Relaxed structures from a DFT study of an ordered monolayer of the thiol C12H23F3S (R-SH → RS* + ½ H2, R = 12,12,12-trifluorododecyl) on bare Cu(100)

They can include metastable forms, forms that only their symmetry keeps from distorting, and reference structures, such as a clean host or a free molecule. Many lattices were held, and may come from another functional. Learned potentials proposed many of the starting structures, and made any amorphous part.

A slab (24 C, 28 Cu, 6 F, 44 H and 2 S atoms), relaxed in rev-vdW-DF2 with the first 14 atoms held:
104
Lattice="-7.5525 2.5175 0 -2.5175 -5.035 0 0 0 42" pbc="T T F"
Cu -3.776 -3.776 1
Cu -8.811 -1.259 1
Cu -6.294 -1.259 1
Cu -3.776 -1.259 1
Cu -1.259 -1.259 1
Cu -6.294 1.259 1
Cu -3.776 1.259 1
Cu -7.553 -2.517 2.78
Cu -5.035 -2.518 2.78
Cu -2.518 -2.518 2.78
Cu -7.553 0 2.78
Cu -5.035 0 2.78
Cu -2.518 0 2.78
Cu 0 0 2.78
Cu -3.776 -1.262 4.626
Cu -1.254 -1.262 4.6
Cu -6.31 -1.24 4.615
Cu -3.775 1.247 4.635
Cu -3.766 -3.769 4.665
Cu -8.81 -1.271 4.661
Cu -6.296 1.259 4.677
Cu -5.03 0.002 6.445
Cu -7.553 -2.556 6.483
Cu -10.033 -2.486 6.505
Cu -4.993 -2.539 6.453
Cu -2.539 -2.532 6.462
Cu -7.558 -0.026 6.529
Cu -2.572 0.051 6.46
S -1.32 -1.223 7.939
S -6.223 -1.571 8.088
H -6.6 -3.563 9.425
H -4.176 -3.157 9.674
C -6.242 -2.55 9.674
C -1.276 -1.569 9.76
H -6.712 0.561 9.769
H -1.614 -2.614 9.864
H -2.028 -0.91 10.227
C -4.862 -2.575 10.319
H -6.984 -2.064 10.332
H -4.457 -1.544 10.344
H -7.143 2.201 10.282
C -7.444 1.139 10.362
C -4.884 -3.145 11.74
H -2.76 0.854 11.724
H -2.807 -3.754 11.832
H -5.327 0.102 11.836
C -7.411 0.679 11.823
H -7.805 -0.356 11.882
C -3.512 -3.132 12.416
H -5.597 -2.561 12.356
H -3.101 -2.103 12.387
H -8.103 1.297 12.428
H -5.618 1.741 12.427
C -6.019 0.709 12.452
C -3.538 -3.62 13.864
H -9.016 -1.716 13.941
H -6.427 -0.84 13.905
H -3.941 -0.43 13.943
C -6.014 0.189 13.889
H -1.439 0.389 13.902
C -2.164 -3.611 14.533
H -4.236 -2.991 14.452
H -1.748 -2.584 14.505
C -4.635 0.188 14.546
H -6.71 0.797 14.501
H -4.217 1.213 14.529
C -2.187 -4.11 15.977
H -5.084 -1.352 16.001
C -4.66 -0.328 15.984
H -0.094 -0.098 16.006
H -7.671 -2.229 16.052
H -2.593 -0.97 16.07
H -2.879 -3.482 16.572
C -8.364 -1.597 16.642
H -7.937 -0.575 16.61
H -5.356 0.293 16.583
H -2.859 0.684 16.631
C -3.288 -0.338 16.657
C -8.397 -2.088 18.089
H -3.775 -1.846 18.135
C -3.335 -0.831 18.103
H -6.303 1.925 18.127
H -6.338 -2.747 18.193
H -1.291 -1.536 18.238
H -9.09 -1.456 18.676
H -6.588 -1.065 18.685
H -4.023 -0.189 18.686
H -1.509 0.159 18.7
C -7.019 -2.079 18.751
C -1.963 -0.843 18.777
F -4.777 -3.137 20.227
C -7.079 -2.515 20.217
C -2.049 -1.255 20.25
F -7.303 0.629 20.323
H -4.905 1.476 20.308
H -2.401 -2.294 20.354
H -7.783 -1.894 20.791
H -2.759 -0.619 20.8
C -5.749 -2.43 20.909
C -0.733 -1.164 20.968
F -5.273 -1.147 21.009
F -2.769 -4.916 21.051
F -5.782 -2.938 22.171
F -8.351 0.872 22.239

A slab (24 C, 28 Cu, 6 F, 44 H and 2 S atoms), relaxed in rev-vdW-DF2 with the first 14 atoms held:
104
Lattice="-7.5525 2.5175 0 -2.5175 -5.035 0 0 0 42" pbc="T T F"
Cu -3.776 -3.776 1
Cu -8.811 -1.259 1
Cu -6.294 -1.259 1
Cu -3.776 -1.259 1
Cu -1.259 -1.259 1
Cu -6.294 1.259 1
Cu -3.776 1.259 1
Cu -7.553 -2.517 2.78
Cu -5.035 -2.518 2.78
Cu -2.518 -2.518 2.78
Cu -7.553 0 2.78
Cu -5.035 0 2.78
Cu -2.518 0 2.78
Cu 0 0 2.78
Cu -3.798 -3.781 4.636
Cu -6.289 -1.253 4.639
Cu -3.779 -1.251 4.597
Cu -1.261 -1.283 4.635
Cu -8.805 -1.243 4.628
Cu -6.295 -3.764 4.668
Cu -6.27 1.244 4.662
Cu -7.552 2.512 6.363
Cu -5.066 -2.562 6.471
Cu -2.519 -2.581 6.455
Cu -7.577 -2.507 6.506
Cu -2.45 -0.005 6.494
Cu -7.577 0.077 6.525
Cu -5.034 0.055 6.488
S -3.8 -1.303 7.936
S -7.27 -1.212 8.358
H -2.098 -4.155 8.663
C -8.785 -1.545 9.348
H -5.852 1.383 9.45
H -5.569 -2.949 9.727
C -3.982 -1.493 9.782
H -3.955 -3.659 9.897
H -8.96 -0.676 10.006
H -4.614 -0.645 10.09
C -8.584 -2.822 10.151
C -4.592 -2.819 10.224
H -2.971 -1.345 10.196
H -0.598 -0.833 10.363
H -7.691 -2.705 10.794
C -7.27 1.851 11.016
H -6.796 -0.247 11.197
H -2.491 -4.849 11.675
C -4.764 -2.841 11.752
H -3.906 0.805 11.84
C -7.016 0.609 11.866
H -2.326 0.039 11.998
H -5.36 -1.961 12.059
H -3.776 -2.711 12.235
H -1.542 -2.412 12.191
C -2.91 0.927 12.303
H -6.104 0.768 12.474
C -8.175 0.256 12.791
H -7.69 -1.842 12.968
H -0.835 -1.402 13.457
C -7.918 -0.989 13.636
C -3.055 0.937 13.829
H -2.438 -4.038 13.915
H -4.724 -0.444 13.947
H -6.149 -3.205 14.136
H -3.146 -1.212 14.095
H -4.575 -3.975 14.291
H -7.011 -0.833 14.253
C -3.722 -0.318 14.401
C -9.091 -1.353 14.539
H -6.076 1.588 14.759
H -1.78 -3.007 15.189
C -8.841 -2.584 15.407
H -0.838 -0.642 15.642
C -3.854 -0.297 15.927
H -7.954 -2.408 16.044
H -5.447 -1.768 16.073
H -3.829 -2.444 16.225
H -4.467 0.569 16.233
C -7.519 2.1 16.288
H -2.859 -0.121 16.378
C -4.452 -1.576 16.521
H -6.997 0.026 16.648
H -2.769 -4.566 16.887
C -7.271 0.924 17.231
H -1.806 -2.182 17.438
H -6.419 1.157 17.892
C -4.576 -1.522 18.045
C -0.957 -1.885 18.077
H -5.988 -3.154 18.26
H -5.288 -0.729 18.329
H -4.289 -3.635 18.421
F -7.935 -1.65 18.492
H -3.613 -1.214 18.486
H -1.262 -0.99 18.644
C -5.015 -2.843 18.678
C -8.32 -0.466 19.086
F -1.921 -3.263 19.767
F -7.368 -0.169 20.016
C -5.117 -2.725 20.201
H -5.769 -1.885 20.487
F -4.453 0.82 20.459
H -4.129 -2.539 20.648
F -2.438 -0.055 20.564
C -5.682 -3.952 20.859
F -5.704 -3.85 22.216

A slab (24 C, 28 Cu, 6 F, 44 H and 2 S atoms), relaxed in rev-vdW-DF2 with the first 14 atoms held:
104
Lattice="-7.5525 2.5175 0 -2.5175 -5.035 0 0 0 42" pbc="T T F"
Cu -3.776 -3.776 1
Cu -8.811 -1.259 1
Cu -6.294 -1.259 1
Cu -3.776 -1.259 1
Cu -1.259 -1.259 1
Cu -6.294 1.259 1
Cu -3.776 1.259 1
Cu -7.553 -2.517 2.78
Cu -5.035 -2.518 2.78
Cu -2.518 -2.518 2.78
Cu -7.553 0 2.78
Cu -5.035 0 2.78
Cu -2.518 0 2.78
Cu 0 0 2.78
Cu -3.796 -3.78 4.633
Cu -6.296 -1.26 4.592
Cu -1.242 -1.266 4.622
Cu -3.777 -1.242 4.633
Cu -8.813 -1.277 4.651
Cu -3.779 1.25 4.682
Cu -6.29 1.274 4.659
Cu -2.518 -2.522 6.362
Cu -2.51 -5.02 6.506
Cu -7.584 -2.532 6.499
Cu -4.987 -2.545 6.465
Cu -7.581 0.026 6.47
Cu -5.017 0.032 6.467
Cu -2.547 -0.004 6.527
S -6.265 -1.223 7.933
S -1.265 -0.483 8.344
H -3.248 -3.187 8.832
C -3.553 -4.05 9.451
C -6.268 -0.826 9.747
H -4.803 0.756 9.665
H -4.536 -3.82 9.898
H -4.111 -0.85 9.94
H -7.127 -0.149 9.896
H -9.121 -2.136 10.029
C -4.96 -0.195 10.21
H -6.466 -1.778 10.267
C -2.515 -4.354 10.522
H -1.833 -2.331 10.878
H -0.332 -0.195 11.113
C -2.258 -3.172 11.46
C -4.977 0.05 11.724
H -5.996 -3.419 11.776
H -3.22 -2.809 11.873
H -2.829 -0.015 12.008
H -5.823 0.718 11.981
H -7.935 -1.445 12.202
H -5.177 -0.91 12.242
C -3.678 0.645 12.272
C -8.876 -1.026 12.612
H -8.061 0.948 12.963
H -9.339 -1.842 13.203
C -8.541 0.137 13.545
C -3.712 0.851 13.788
H -4.745 -2.609 13.873
H -1.926 -1.953 13.953
H -4.568 1.505 14.049
H -4.086 -4.236 14.102
H -6.694 -0.714 14.285
H -3.911 -0.122 14.281
C -4.944 -3.585 14.361
C -7.624 -0.272 14.697
H -6.774 1.685 15.053
H -8.111 -1.078 15.281
C -7.264 0.879 15.634
C -4.995 -3.387 15.876
H -3.492 -1.829 15.97
H -0.641 -1.197 16.047
H -5.852 -2.733 16.13
H -2.861 -3.462 16.236
H -5.414 0.03 16.374
H -2.684 0.673 16.364
C -3.715 -2.795 16.468
C -6.351 0.457 16.784
H -8.028 -2.623 17.188
H -6.838 -0.36 17.353
C -6.022 1.6 17.743
C -3.801 -2.582 17.979
H -2.227 -1.095 18.098
H -6.965 2.032 18.125
H -4.628 -1.882 18.204
H -1.681 -2.757 18.383
H -4.066 -3.535 18.471
C -2.503 -2.047 18.59
H -4.165 0.833 18.561
C -5.155 1.163 18.925
H -5.626 0.296 19.421
H -6.995 -1.877 19.503
C -7.507 -2.747 19.947
C -2.625 -1.823 20.1
F -0.861 -0.193 20.136
H -8.489 -2.404 20.305
H -3.4 -1.076 20.332
H -2.908 -2.753 20.618
F -7.885 0.252 20.619
C -1.348 -1.343 20.734
F -5.418 -3.487 20.836
C -6.716 -3.15 21.164
F -4.73 0.792 21.791
F -6.637 -2.151 22.084
F -1.484 -1.069 22.053

A slab (12 C, 16 Cu, 3 F, 22 H and 1 S atoms), relaxed in rev-vdW-DF2 with the first 8 atoms held:
54
Lattice="5.035 0 0 0 5.035 0 0 0 42" pbc="T T F"
Cu 1.259 1.259 1
Cu 3.776 1.259 1
Cu 1.259 3.776 1
Cu 3.776 3.776 1
Cu 0 0 2.78
Cu 2.518 0 2.78
Cu 0 2.518 2.78
Cu 2.518 2.518 2.78
Cu 1.257 1.261 4.622
Cu 3.778 1.268 4.592
Cu 3.777 3.764 4.632
Cu 1.26 3.78 4.671
Cu 2.494 5.012 6.436
Cu 0.025 2.543 6.461
Cu 2.493 2.535 6.473
Cu 0.022 5.018 6.454
S 3.757 1.138 7.968
H 0.396 4.09 9.148
H 2.922 4.408 9.377
C 3.646 0.18 9.573
C 4.994 4.655 9.996
H 0.657 0.451 10.216
H 3.224 0.865 10.327
H 1.651 2.634 10.862
H 4.175 2.898 10.945
C 4.855 3.73 11.209
C 1.15 3.158 11.7
H 1.825 3.986 11.99
H 4.364 4.271 12.042
H 2.848 1.136 12.623
H 0.328 1.357 12.575
C 0.979 2.199 12.879
C 2.292 1.649 13.433
H 0.434 2.718 13.694
H 2.938 2.489 13.755
H 1.459 4.868 14.264
H 3.972 4.667 14.402
C 2.087 0.682 14.599
C 3.388 0.143 15.193
H 1.509 1.187 15.396
H 4.018 0.988 15.531
H 2.534 3.365 16.013
H 5.024 3.131 16.224
C 3.152 4.217 16.358
C 4.443 3.687 16.982
H 2.555 4.725 17.136
H 0.039 4.531 17.306
H 3.556 1.902 17.87
F 1.163 1.573 18.003
C 4.144 2.782 18.177
C 0.334 2.266 18.872
H 3.549 3.316 18.935
F 1.098 3.264 19.411
F 0.034 1.401 19.88

A slab (12 C, 16 Cu, 3 F, 22 H and 1 S atoms), relaxed in rev-vdW-DF2 with the first 8 atoms held:
54
Lattice="2.5175 5.035 0 -5.035 0 0 0 0 42" pbc="T T F"
Cu -3.776 1.259 1
Cu -1.259 1.259 1
Cu -1.259 3.776 1
Cu 1.259 3.776 1
Cu -2.518 0 2.78
Cu 0 0 2.78
Cu -2.518 2.518 2.78
Cu 0 2.518 2.78
Cu -3.758 1.276 4.644
Cu -1.256 3.77 4.586
Cu -1.268 1.243 4.667
Cu 1.247 3.778 4.653
Cu -0.028 0.023 6.422
Cu 0.039 2.485 6.435
Cu -2.528 0.022 6.508
Cu -2.508 2.504 6.503
S -1.396 3.87 8.034
H 0.388 1.534 9.082
H 1.646 4.396 9.292
C -2.316 4.47 9.543
C -4.445 0.853 9.931
H -3.355 0.904 10.122
H -2.094 3.751 10.349
H -1.271 1.332 10.915
H 0.131 3.438 10.869
C -0.191 1.317 11.164
C 0.227 2.693 11.682
H 1.302 2.673 11.948
H -0.076 0.574 11.977
H -2.776 0.235 12.637
H -1.662 3.167 12.627
C -0.586 3.144 12.895
C -0.177 4.512 13.44
H -0.497 2.387 13.699
H 0.894 4.486 13.722
H -3.203 2.053 14.419
H -2.076 4.982 14.367
C -1.004 4.955 14.646
C -3.11 1.281 15.208
H -0.922 4.192 15.446
H -2.036 1.25 15.479
H 0.043 1.765 16.17
C -3.92 1.687 16.437
H 1.394 3.842 16.369
C -3.453 3.002 17.063
H -3.853 0.885 17.193
H -2.361 2.96 17.22
F -1.496 0.623 18.266
H -0.203 3.314 18.294
C 0.894 3.269 18.405
C 1.321 4.56 19.05
H 1.117 2.461 19.122
F -2.358 4.615 19.27
F 0.717 4.77 20.251

A slab (12 C, 16 Cu, 3 F, 22 H and 1 S atoms), relaxed in rev-vdW-DF2 with the first 8 atoms held:
54
Lattice="5.035 0 0 0 5.035 0 0 0 42" pbc="T T F"
Cu 1.259 1.259 1
Cu 3.776 1.259 1
Cu 1.259 3.776 1
Cu 3.776 3.776 1
Cu 0 0 2.78
Cu 2.518 0 2.78
Cu 0 2.518 2.78
Cu 2.518 2.518 2.78
Cu 1.261 1.261 4.621
Cu 1.267 3.775 4.592
Cu 3.763 3.777 4.631
Cu 3.779 1.26 4.671
Cu 5.012 0.023 6.434
Cu 5.017 2.495 6.45
Cu 2.536 0.028 6.471
Cu 2.543 2.492 6.465
S 1.145 3.79 7.961
H 4.136 2.094 9.166
H 4.459 4.605 9.429
C 0.232 3.874 9.592
C 4.709 2.524 10.012
H 0.504 1.824 10.221
H 0.937 4.283 10.335
H 2.687 0.838 10.88
H 2.964 3.348 10.974
C 3.793 2.661 11.231
C 3.214 1.335 11.719
H 4.039 0.654 12.007
H 4.341 3.146 12.063
H 1.417 2.161 12.597
H 1.19 4.675 12.637
C 2.257 1.506 12.899
C 1.704 0.193 13.448
H 2.777 2.047 13.715
H 2.544 4.58 13.767
H 4.919 1.012 14.286
H 4.745 3.529 14.415
C 0.739 0.39 14.617
C 0.214 4.118 15.207
H 1.242 0.971 15.414
H 1.068 3.497 15.542
H 3.426 4.94 16.039
H 3.227 2.447 16.236
C 4.289 4.333 16.377
C 3.786 3.028 16.993
H 4.79 4.933 17.158
H 4.644 2.405 17.295
H 2.003 3.875 17.928
F 1.696 1.234 18.015
C 2.894 3.292 18.208
C 2.407 2.045 18.884
H 3.434 3.876 18.97
F 3.43 1.275 19.37
F 1.573 2.309 19.928

A slab (12 C, 20 Cu, 3 F, 22 H and 1 S atoms), relaxed in rev-vdW-DF2 with the first 10 atoms held:
58
Lattice="-5.035 2.5175 0 -2.5175 -5.035 0 0 0 42" pbc="T T F"
Cu -3.776 -3.776 1
Cu -6.294 -1.259 1
Cu -3.776 -1.259 1
Cu -1.259 -1.259 1
Cu -3.776 1.259 1
Cu -5.035 -2.518 2.78
Cu -2.518 -2.518 2.78
Cu -5.035 0 2.78
Cu -2.518 0 2.78
Cu 0 0 2.78
Cu -3.749 -3.783 4.638
Cu -6.311 -1.263 4.632
Cu -3.766 -1.25 4.634
Cu -1.266 -1.259 4.587
Cu -3.785 1.259 4.609
Cu -5.022 -2.519 6.376
Cu -5.024 -0.045 6.411
Cu -2.539 0.05 6.41
Cu -7.523 -2.517 6.48
Cu -2.537 -2.523 6.489
S -1.111 -1.343 8.017
H -3.293 0.975 8.784
H -5.233 -0.448 9.563
C -5.268 0.655 9.586
H -6.463 -2.677 9.674
C -3.875 1.254 9.686
H -3.642 -3.963 10.161
H -0.879 -1.544 10.42
H -3.066 -0.324 10.922
C -3.129 0.783 10.935
H -4.292 -2.563 11.024
C -4.236 -3.67 11.05
H -6.53 -1.323 11.627
H -3.709 1.047 11.841
C -3.525 -4.112 12.331
H -0.958 -0.184 12.358
C -2.115 -3.545 12.494
H -2.161 -2.437 12.473
H -4.425 -1.227 13.119
H -4.139 -3.82 13.206
H -6.438 -2.589 13.81
C -6.472 -1.482 13.786
C -5.059 -0.929 13.977
H -5.092 0.178 13.964
H -2.063 -3.706 14.651
H -2.346 -1.079 14.702
H -4.343 -2.504 15.28
C -4.414 -1.4 15.28
C -3.029 -0.799 15.524
H -3.102 0.303 15.521
H -5.076 -1.141 16.129
F -5.211 1.672 16.218
H -2.296 -2.359 16.867
C -2.446 -1.268 16.86
C -1.123 -0.639 17.197
F -3.731 -4.311 17.352
H -3.132 -1.028 17.691
F -0.593 -1.13 18.356

A slab (12 C, 20 Cu, 3 F, 22 H and 1 S atoms), relaxed in rev-vdW-DF2 with the first 10 atoms held:
58
Lattice="-5.035 2.5175 0 -2.5175 -5.035 0 0 0 42" pbc="T T F"
Cu -3.776 -3.776 1
Cu -6.294 -1.259 1
Cu -3.776 -1.259 1
Cu -1.259 -1.259 1
Cu -3.776 1.259 1
Cu -5.035 -2.518 2.78
Cu -2.518 -2.518 2.78
Cu -5.035 0 2.78
Cu -2.518 0 2.78
Cu 0 0 2.78
Cu -3.769 -3.774 4.611
Cu -6.286 -1.259 4.586
Cu -3.788 -1.27 4.636
Cu -1.241 -1.256 4.63
Cu -3.8 1.265 4.636
Cu -5.014 -2.569 6.423
Cu -2.527 -2.474 6.414
Cu -2.526 -0.001 6.375
Cu -5.008 0.01 6.484
Cu -0.032 -0.003 6.469
S -6.416 -1.19 7.994
H -4.205 -3.499 8.818
C -2.214 -3.274 9.611
H -1.061 0.087 9.618
C -3.621 -3.843 9.695
H -2.22 -2.172 9.66
H -3.833 1.364 10.192
H -6.597 -1.144 10.411
C -4.344 -3.428 10.977
H -4.389 -2.321 11.022
H -3.202 -0.065 11.017
C -3.244 1.041 11.074
H -0.946 -1.305 11.642
H -3.759 -3.746 11.862
H -6.516 -2.473 12.419
C -3.954 1.455 12.363
H -5.328 -0.215 12.457
C -5.368 0.892 12.506
H -3.058 -1.437 13.127
H -3.345 1.138 13.233
C -1.013 -1.197 13.804
H -1.045 -0.091 13.852
H -2.396 -2.857 13.951
C -2.427 -1.75 13.981
H -5.138 -1.609 14.694
H -5.424 1.008 14.663
C -3.075 -1.298 15.29
H -3.143 -0.193 15.305
H -4.39 -3.001 15.502
C -4.462 -1.899 15.519
H -2.417 -1.571 16.137
F -2.284 -4.364 16.184
C -5.055 -1.446 16.855
H -5.203 -0.354 16.874
C -6.382 -2.078 17.166
F -3.777 1.59 17.29
H -4.38 -1.698 17.69
F -6.924 -1.612 18.33

A slab (12 C, 20 Cu, 3 F, 22 H and 1 S atoms), relaxed in rev-vdW-DF2 with the first 10 atoms held:
58
Lattice="-5.035 2.5175 0 -2.5175 -5.035 0 0 0 42" pbc="T T F"
Cu -3.776 -3.776 1
Cu -6.294 -1.259 1
Cu -3.776 -1.259 1
Cu -1.259 -1.259 1
Cu -3.776 1.259 1
Cu -5.035 -2.518 2.78
Cu -2.518 -2.518 2.78
Cu -5.035 0 2.78
Cu -2.518 0 2.78
Cu 0 0 2.78
Cu -3.784 -3.772 4.585
Cu -6.296 -1.269 4.62
Cu -3.76 -1.266 4.635
Cu -1.275 -1.258 4.627
Cu -3.763 1.272 4.64
Cu -5.033 0.008 6.383
Cu -5.022 2.472 6.429
Cu -5.056 -2.453 6.462
Cu -2.469 -2.513 6.456
Cu -2.562 -0.028 6.465
S -3.733 -3.812 7.912
C -3.183 -4.079 9.67
H -2.197 -3.592 9.743
H -0.53 -0.132 9.774
H -3.557 0.903 9.837
H -4.341 -2.456 10.49
C -4.165 -3.531 10.691
C -2.987 0.768 10.775
H -2.803 -0.321 10.868
H -5.798 0.765 11.288
H -3.672 -3.584 11.681
H -6.46 -2.679 11.887
C -3.797 1.26 11.976
C -5.158 0.595 12.176
H -5.031 -0.503 12.251
H -2.861 -1.73 12.774
H -3.194 1.114 12.894
C -0.83 -1.404 13.431
H -0.896 -0.299 13.381
C -2.228 -1.979 13.646
H -2.166 -3.086 13.668
H -4.926 -1.875 14.237
H -5.238 0.888 14.315
C -2.912 -1.487 14.922
H -3.007 -0.383 14.883
H -4.195 -3.214 15.131
C -4.295 -2.11 15.117
H -7.029 -1.97 15.616
H -2.278 -1.704 15.801
C -5.015 -1.665 16.391
H -5.109 -0.564 16.408
H -3.821 1.641 16.43
C -6.407 -2.293 16.469
H -4.424 -1.949 17.277
C -7.172 -1.957 17.724
F -0.91 0.09 17.656
F -2.229 -3.121 17.932
F -6.608 -2.491 18.841
